Relaxed surfaces of Cl7YBi4O4 (P-1)

Miller indices refer to the conventional cell with roughly a = 5.4 Å, b = 5.4 Å, c = 22.8 Å, alpha = 90.2°, beta = 97.1°, gamma = 90.2°. A slab's termination, or an adsorbate's site, needn't be the most stable one. Unless it was free, the lattice is the bulk crystal's, which may come from another functional.

A (001) slab (8 Bi, 14 Cl, 8 O and 2 Y atoms), relaxed in r2SCAN+rVV10 with the first 17 atoms held:
32
Lattice="5.4257 0 0 -0.0137 5.4358 0 0 0 35.6592" pbc="T T F"
Bi 0.349 1.714 12.797
Cl 2.713 1.401 13.633
Cl 0.032 4.079 13.627
Cl 5.414 1.35 15.846
Cl 2.709 4.084 15.925
Bi 2.706 1.355 17.22
Bi 5.412 4.073 17.202
O 1.337 0.005 18.467
O 4.086 0.005 18.463
O 1.33 2.71 18.465
O 4.079 2.71 18.467
Bi 2.701 4.075 19.618
Y 5.421 1.357 19.688
Cl 2.709 1.358 20.91
Cl 5.414 4.077 21.037
Cl -0.002 1.359 22.818
Cl 2.703 4.078 22.945
Cl 2.873 1.435 7.493
Cl 0.065 4.24 7.496
Bi 5.172 1.103 8.451
Cl 4.236 0.167 10.595
Cl 1.291 2.654 10.639
Y -0.01 4.078 24.203
Bi 2.71 1.36 24.263
O 1.335 2.722 25.436
O 4.077 2.722 25.438
O 1.329 5.433 25.438
O 4.071 5.434 25.436
Bi -0.003 1.361 26.716
Bi 2.703 4.079 26.699
Cl 2.71 1.359 28.1
Cl -0.01 4.077 28.099

A (001) slab (8 Bi, 14 Cl, 8 O and 2 Y atoms), relaxed in r2SCAN+rVV10:
32
Lattice="5.4257 0 0 -0.0137 5.4358 0 0 0 36.0913" pbc="T T F"
Cl 2.84 1.486 7.51
Cl 0.118 4.206 7.509
Y 0.125 1.486 8.908
Bi 2.831 4.204 8.936
O 1.473 0.138 10.12
O 4.208 0.138 10.122
O 1.466 2.833 10.122
O 4.202 2.834 10.12
Bi 2.84 1.487 11.392
Bi 0.119 4.206 11.392
Cl 2.825 4.198 12.706
Cl 0.131 1.492 12.786
Cl 2.828 1.449 15.041
Cl 0.081 4.196 15.043
Bi 5.219 1.15 15.885
Cl 4.262 0.192 18.041
Cl 1.286 2.652 18.051
Bi 0.329 1.694 20.206
Cl 0.028 4.084 21.049
Cl 2.72 1.396 21.05
Cl 5.417 1.352 23.305
Cl 2.709 4.082 23.385
Bi 2.708 1.357 24.699
Bi -0.011 4.074 24.699
O 1.346 0.01 25.972
O 4.082 0.011 25.969
O 1.34 2.707 25.969
O 4.074 2.706 25.972
Y -0.003 1.358 27.183
Bi 2.703 4.076 27.156
Cl 2.708 1.358 28.581
Cl -0.009 4.074 28.582

A (001) slab (16 Bi, 28 Cl, 16 O and 4 Y atoms), relaxed in r2SCAN+rVV10 with the first 38 atoms held:
64
Lattice="5.4257 0 0 -0.0137 5.4358 0 0 0 58.2314" pbc="T T F"
Bi 2.706 1.355 17.22
Bi 5.412 4.073 17.202
O 1.337 0.005 18.467
O 4.086 0.005 18.463
O 1.33 2.71 18.465
O 4.079 2.71 18.467
Bi 2.701 4.075 19.618
Y 5.421 1.357 19.688
Cl 2.709 1.358 20.91
Cl 5.414 4.077 21.037
Cl -0.002 1.359 22.818
Cl 2.703 4.078 22.945
Bi 2.711 1.361 24.237
Y -0.009 4.079 24.167
O 1.333 2.726 25.388
O 4.082 2.726 25.39
O 1.326 5.431 25.392
O 4.075 5.431 25.388
Bi 2.706 4.081 26.635
Bi 0 1.363 26.653
Cl 2.703 1.352 27.93
Cl -0.002 4.085 28.009
Cl 5.38 1.357 30.228
Cl 2.699 4.034 30.222
Bi 5.063 3.722 31.058
Cl 4.118 2.778 33.199
Cl 1.158 5.249 33.228
Bi 0.213 4.305 35.369
Cl 5.336 1.234 36.199
Cl 2.577 3.993 36.205
Cl 5.278 3.942 38.418
Cl 2.587 1.239 38.497
Bi 5.29 1.229 39.774
Bi 2.57 3.946 39.792
O 1.201 2.596 41.039
O 3.95 2.597 41.036
O 1.194 5.301 41.037
O 3.944 5.301 41.039
Cl 2.867 1.42 7.401
Cl 0.052 4.235 7.406
Bi 5.168 1.1 8.358
Cl 4.235 0.168 10.507
Cl 1.293 2.658 10.539
Bi 0.349 1.715 12.692
Cl 0.034 4.089 13.548
Cl 2.723 1.402 13.553
Cl 5.416 1.352 15.81
Cl 2.708 4.083 15.896
Bi 2.579 1.23 42.207
Y 5.285 3.949 42.278
Cl 2.573 3.949 43.534
Cl 5.292 1.232 43.641
Cl 5.286 3.95 45.55
Cl 2.58 1.232 45.656
Y 5.293 1.232 46.924
Bi 2.573 3.95 46.975
O 1.207 2.588 48.155
O 3.946 2.588 48.152
O 1.2 5.312 48.152
O 3.939 5.312 48.155
Bi 2.58 1.232 49.417
Bi 5.286 3.95 49.432
Cl 5.293 1.232 50.815
Cl 2.573 3.95 50.818
